Relaxed surfaces of Ta7Pd3Ni18 (P21/m)

Miller indices refer to the conventional cell with roughly a = 4.6 Å, b = 5.2 Å, c = 29.7 Å, beta = 92.5°. A slab's termination, or an adsorbate's site, needn't be the most stable one. Unless it was free, the lattice is the bulk crystal's, which may come from another functional.

A (001) slab (36 Ni, 6 Pd and 14 Ta atoms), relaxed in r2SCAN:
56
Lattice="4.5728 0 0 0 5.1655 0 0 0 42.2449" pbc="T T F"
Pd 0.785 3.874 7.199
Pd 3.071 2.592 7.478
Pd 3.071 5.157 7.478
Ta 0.798 1.291 7.783
Ni 4.505 2.59 9.726
Ta 2.139 3.874 9.654
Ni 4.505 5.158 9.726
Ni 2.241 1.291 9.751
Ta 0.75 1.291 11.814
Ni 3.02 2.583 11.769
Ni 0.637 3.874 11.785
Ni 3.02 5.165 11.769
Ta 2.165 3.874 13.839
Ni 2.28 1.291 13.852
Ni 4.469 2.606 13.875
Ni 4.469 5.142 13.875
Ta 0.743 1.291 15.918
Ni 3.009 2.587 15.949
Ni 0.702 3.874 15.928
Ni 3.009 5.161 15.949
Ni 3.837 1.291 18.013
Ni 1.541 2.587 18.008
Ta 3.828 3.874 18.022
Ni 1.541 5.161 18.008
Ni 0.084 0.005 20.087
Ta 2.371 1.291 20.078
Ni 0.084 2.578 20.087
Ni 2.367 3.874 20.089
Ni 0.907 1.291 22.156
Ni 3.19 2.588 22.158
Ta 0.903 3.874 22.166
Ni 3.19 5.16 22.158
Ni 1.733 0.004 24.237
Ta 4.019 1.291 24.223
Ni 1.733 2.579 24.237
Ni 4.01 3.874 24.232
Ni 0.265 0.004 26.296
Ni 2.572 1.291 26.316
Ni 0.265 2.578 26.296
Ta 2.531 3.874 26.327
Ni 3.378 0.023 28.37
Ta 1.109 1.291 28.406
Ni 3.378 2.559 28.37
Ni 0.994 3.874 28.393
Ta 2.524 3.874 30.431
Ni 0.254 0.001 30.476
Ni 2.637 1.291 30.46
Ni 0.254 2.582 30.476
Ni 3.342 0.007 32.519
Ni 3.342 2.576 32.519
Ni 1.033 3.874 32.494
Ta 1.135 1.291 32.591
Ta 2.476 3.874 34.462
Pd 0.203 0.009 34.767
Pd 0.203 2.574 34.767
Pd 2.489 1.291 35.045
